Relaxed surfaces of CdSe (I432)

Miller indices refer to the conventional cell with roughly a = 12.8 Å. A slab's termination, or an adsorbate's site, needn't be the most stable one. Unless it was free, the lattice is the bulk crystal's, which may come from another functional.

A (100) slab (24 Cd and 24 Se atoms), relaxed in r2SCAN+rVV10:
48
Lattice="12.8433 0 0 0 12.8433 0 0 0 24.5934" pbc="T T F"
Se 3.163 1.309 7.17
Se 11.534 3.163 7.17
Se 1.309 9.681 7.17
Se 9.681 11.534 7.17
Cd 10.067 1.189 7.756
Cd 1.189 2.776 7.756
Cd 11.654 10.067 7.756
Cd 2.776 11.654 7.756
Cd 4.972 1.305 9.129
Se 7.8 1.374 9.115
Se 1.374 5.043 9.115
Cd 11.538 4.972 9.129
Se 11.47 7.8 9.115
Cd 1.305 7.871 9.129
Se 5.043 11.47 9.115
Cd 7.871 11.538 9.129
Se 5.03 3.249 10.874
Se 9.594 5.03 10.874
Se 3.249 7.814 10.874
Se 7.814 9.594 10.874
Cd 7.755 3.126 11.039
Cd 3.126 5.089 11.039
Cd 9.717 7.755 11.039
Cd 5.089 9.717 11.039
Cd 5.089 3.126 13.554
Cd 9.717 5.089 13.554
Cd 3.126 7.755 13.554
Cd 7.755 9.717 13.554
Se 7.814 3.249 13.72
Se 3.249 5.03 13.72
Se 9.594 7.814 13.72
Se 5.03 9.594 13.72
Cd 7.871 1.305 15.464
Se 5.043 1.374 15.479
Cd 1.305 4.972 15.464
Se 11.47 5.043 15.479
Se 1.374 7.8 15.479
Cd 11.538 7.871 15.464
Cd 4.972 11.538 15.464
Se 7.8 11.47 15.479
Cd 2.776 1.189 16.837
Cd 11.654 2.776 16.837
Cd 1.189 10.067 16.837
Cd 10.067 11.654 16.837
Se 9.681 1.309 17.424
Se 1.309 3.163 17.424
Se 11.534 9.681 17.424
Se 3.163 11.534 17.424

A (510) slab (60 Cd and 60 Se atoms), relaxed in r2SCAN+rVV10 with the first 48 atoms held:
120
Lattice="12.8433 0 0 -6.4216 32.7441 0 0 0 28.1732" pbc="T T F"
Se -1.39 16.898 11.925
Cd 1.315 16.972 11.94
Se -1.39 8.459 12.094
Cd 1.315 8.444 12.168
Cd 5.107 28.078 12.228
Se -5.031 28.064 12.301
Se 3.211 10.244 12.451
Cd 9.632 10.303 12.539
Cd -1.315 19.551 12.455
Se 1.39 19.624 12.47
Cd -3.211 29.937 12.599
Se 3.211 29.849 12.658
Se 9.632 12.97 12.996
Cd 3.211 12.882 13.055
Cd 3.211 32.516 13.115
Se 7.812 23.195 13.184
Cd 5.107 23.269 13.199
Se -3.211 32.575 13.204
Cd -1.315 14.741 13.427
Se 1.39 14.756 13.353
Cd 1.315 1.631 13.487
Se 11.453 1.616 13.561
Cd 7.737 25.847 13.715
Se 5.031 25.921 13.73
Se -1.39 29.492 14.444
Cd 1.315 29.566 14.458
Se -1.39 21.053 14.612
Cd -1.315 7.928 14.746
Cd 1.315 21.038 14.686
Se 1.39 7.913 14.82
Se 3.211 22.838 14.97
Cd -1.315 32.144 14.974
Se 1.39 32.218 14.989
Cd 3.211 9.787 15.118
Cd -3.211 22.897 15.058
Se 9.632 9.699 15.177
Se -3.211 25.564 15.515
Cd 9.632 12.366 15.634
Cd 3.211 25.476 15.574
Se 1.39 3.045 15.703
Cd 11.528 3.118 15.718
Se 3.211 12.425 15.722
Cd -1.315 27.335 15.946
Se 1.39 27.349 15.872
Cd 1.315 14.225 16.006
Se -1.39 14.21 16.08
Cd 1.315 5.697 16.234
Se 11.453 5.771 16.248
Se 7.767 2.892 7.139
Se 3.494 4.67 7.726
Se 1.453 30.835 8.027
Cd 9.24 4.709 8.126
Se 9.557 7.295 8.051
Cd 5.424 3.115 8.305
Se 5.126 9.175 8.409
Cd 8.148 0.729 8.573
Cd 3.732 7.083 8.653
Cd 7.622 8.676 8.909
Cd -0.777 31.286 9.102
Se 11.523 4.34 9.4
Cd 1.502 4.505 9.486
Se 5.033 28.479 9.507
Se 7.707 15.57 9.732
Cd 11.393 6.963 9.942
Se 1.38 7.135 9.89
Cd -5.42 29.189 9.871
Cd 3.271 30.395 9.945
Se -3.185 30.562 9.871
Se 5.667 1.117 9.982
Se 3.21 17.339 10.072
Se 9.925 0.306 10.447
Cd 5.194 15.799 10.353
Cd 3.231 0.436 10.61
Cd 9.182 17.41 10.642
Se -3.222 19.953 10.598
Cd 5.127 10.558 10.682
Se 7.819 10.626 10.685
Cd 11.594 2.239 10.944
Se 1.446 2.288 10.866
Se 5.102 21.746 10.975
Cd 3.655 19.676 11.094
Se 5.03 13.308 11.223
Cd 7.715 13.384 11.255
Cd 7.597 21.233 11.412
Cd 7.597 1.436 16.761
Cd 7.715 9.285 16.918
Se 5.03 9.361 16.95
Cd 3.655 2.993 17.079
Se 5.102 0.923 17.198
Cd -1.249 20.43 17.23
Se 1.446 20.381 17.307
Cd 9.182 5.259 17.532
Se 7.819 12.043 17.489
Cd 5.127 12.111 17.491
Se 9.621 2.716 17.576
Cd 3.231 22.233 17.563
Se -2.918 22.363 17.726
Cd 5.194 6.87 17.82
Se 3.21 5.33 18.101
Cd -1.45 15.706 18.231
Se 5.667 21.552 18.192
Cd -3.151 25.018 18.228
Se 1.38 15.534 18.283
Se 3.236 24.851 18.302
Cd 1.002 26.224 18.302
Se 7.707 7.099 18.441
Cd 1.502 18.164 18.687
Se -1.388 26.934 18.666
Se -1.32 18.329 18.773
Cd 5.644 24.127 19.072
Cd 7.622 13.993 19.265
Cd 3.732 15.586 19.521
Cd 8.148 21.94 19.6
Se 5.126 13.494 19.764
Cd 5.424 19.554 19.868
Cd 9.24 17.96 20.047
Se 9.557 15.374 20.123
Se 7.875 24.578 20.147
Se 3.494 17.999 20.447
Se 7.767 19.777 21.035

A (310) slab (36 Cd and 36 Se atoms), relaxed in r2SCAN+rVV10 with the first 28 atoms held:
72
Lattice="12.8433 0 0 -6.4216 20.307 0 0 0 26.1" pbc="T T F"
Se 1.39 1.455 10.716
Cd 11.528 1.431 10.787
Cd 5.107 14.814 11.251
Se 7.812 14.791 11.323
Se 7.812 9.85 11.595
Cd 5.107 9.921 11.619
Se 3.211 16.518 11.899
Cd -3.211 16.613 11.851
Cd 7.737 12.416 12.45
Se 5.031 12.488 12.474
Se -1.39 7.547 12.746
Cd 3.211 19.108 12.683
Cd 1.315 7.523 12.818
Se -3.211 19.156 12.778
Cd 1.315 0.6 13.282
Se 3.211 9.274 13.322
Se 11.453 0.576 13.354
Cd 9.632 9.322 13.417
Se -1.39 15.942 13.626
Cd 1.315 16.014 13.65
Cd 3.211 11.817 14.249
Se -3.211 11.912 14.201
Cd -1.315 18.508 14.481
Se 1.39 18.58 14.505
Cd -1.315 13.615 14.849
Se 1.39 13.639 14.777
Cd -1.315 6.692 15.313
Se 1.39 6.668 15.384
Se 7.755 2.61 7.106
Se 1.449 18.023 7.388
Se 3.489 4.313 7.988
Cd 8.117 0.273 8.228
Cd 5.424 2.697 8.313
Cd 9.226 4.263 8.356
Cd -0.773 18.35 8.527
Se 9.508 6.839 8.633
Se 5.027 15.52 8.596
Cd 7.418 16.183 9.042
Cd 3.702 6.599 9.215
Se 5.072 8.724 9.218
Se -3.172 17.518 9.208
Cd 3.251 17.354 9.259
Se 11.504 3.748 9.582
Cd 7.549 8.109 9.601
Se 5.658 0.492 9.713
Cd 1.502 3.862 9.704
Se 3.421 19.924 10.089
Cd -3.187 20.019 10.258
Se 1.36 6.42 10.438
Cd -1.485 6.278 10.463
Cd 11.358 1.845 15.637
Se 1.36 1.703 15.662
Cd 3.235 8.411 15.842
Se 9.843 8.505 16.011
Cd 1.502 4.261 16.396
Se 5.658 7.631 16.387
Cd 7.549 0.014 16.499
Se -1.34 4.374 16.518
Cd -3.171 11.076 16.841
Cd 3.702 1.524 16.885
Se 3.249 10.912 16.892
Se -1.35 19.706 16.882
Cd 0.996 12.247 17.058
Se 9.508 1.283 17.467
Se -1.394 12.909 17.504
Cd 5.648 10.08 17.573
Cd 9.226 3.86 17.744
Cd 5.424 5.426 17.787
Cd 8.117 7.85 17.872
Se 3.489 3.809 18.112
Se 7.87 10.407 18.712
Se 7.755 5.512 18.994

A (411) slab (48 Cd and 48 Se atoms), relaxed in r2SCAN+rVV10 with the first 40 atoms held:
96
Lattice="18.1631 0 0 -9.0816 19.2649 0 0 0 26.1428" pbc="T T F"
Cd 14.963 2.579 10.837
Se 3.253 2.604 10.926
Se 4.541 16.341 10.902
Cd -4.541 16.441 10.938
Se 5.828 12.093 11.332
Cd 12.282 12.018 11.385
Se -6.507 18.195 11.558
Se -2.575 18.195 11.558
Cd 2.681 18.195 11.558
Cd 6.4 18.195 11.558
Cd 3.2 5.107 11.731
Se 14.91 5.031 11.784
Cd 4.541 0.683 12.178
Se 13.622 0.783 12.213
Se -5.828 14.52 12.19
Cd 5.881 14.546 12.279
Cd -1.341 6.86 12.351
Se 1.287 6.885 12.439
Se 7.794 16.374 12.845
Cd 10.422 16.299 12.898
Cd 10.422 9.388 13.244
Se 7.794 9.313 13.298
Se 1.287 18.802 13.703
Cd -1.341 18.827 13.792
Se 4.541 5.638 13.93
Cd 5.881 11.141 13.864
Cd 13.622 5.739 13.965
Se 12.335 11.166 13.953
Cd 12.282 1.315 14.412
Se 5.828 1.39 14.359
Se -2.575 7.492 14.585
Cd 2.681 7.492 14.585
Cd 6.4 7.492 14.585
Se 11.656 7.492 14.585
Se 5.828 13.594 14.811
Cd -5.881 13.669 14.758
Se 12.335 3.818 15.217
Cd 13.622 9.245 15.205
Se 4.541 9.346 15.24
Cd 5.881 3.843 15.306
Se -1.228 11.526 7.317
Se 1.283 1.807 7.533
Se 3.105 13.314 7.701
Se 13.693 7.829 7.752
Cd -1.107 2.452 8.171
Cd 1.148 11.612 8.209
Se 14.73 3.401 8.259
Se 6.54 9.816 8.313
Cd -2.404 9.443 8.413
Cd 2.676 3.663 8.536
Cd 4.498 8.431 8.825
Se -3.129 15.502 8.85
Cd 4.706 11.717 9.003
Cd -2.703 12.988 8.962
Cd 14.837 5.873 9.144
Se 3.413 6.072 9.134
Cd 2.795 15.391 9.139
Cd 12.501 9.299 9.41
Se 1.29 17.482 9.361
Se -1.192 7.478 9.675
Se 2.522 10.002 9.752
Cd -1.122 16.839 9.787
Cd 1.348 7.673 9.888
Cd 1.359 0.814 10.14
Se 16.93 0.759 10.361
Se -3.688 11.028 10.373
Se 10.415 10.211 10.622
Cd 7.631 10.144 10.708
Cd 7.631 15.543 15.435
Se 10.415 15.475 15.521
Se 7.848 5.663 15.782
Se -3.688 14.658 15.77
Cd 10.441 5.608 16.003
Cd 1.348 18.013 16.255
Cd -1.122 8.848 16.356
Se 2.522 15.685 16.391
Se -1.192 18.208 16.468
Cd -5.662 16.387 16.733
Se 1.29 8.204 16.782
Se 12.494 0.35 17.008
Cd 5.756 0.548 16.999
Cd 2.795 10.295 17.004
Cd 4.706 13.97 17.14
Cd -2.703 12.698 17.18
Se -3.129 10.185 17.293
Cd 4.498 17.255 17.318
Cd 11.757 2.759 17.607
Cd -2.404 16.243 17.73
Se 6.54 15.87 17.83
Se 5.648 3.02 17.884
Cd 1.148 14.074 17.934
Cd 7.975 3.969 17.971
Se 3.105 12.373 18.442
Se -4.471 17.858 18.391
Se 10.364 4.614 18.609
Se -1.228 14.161 18.826
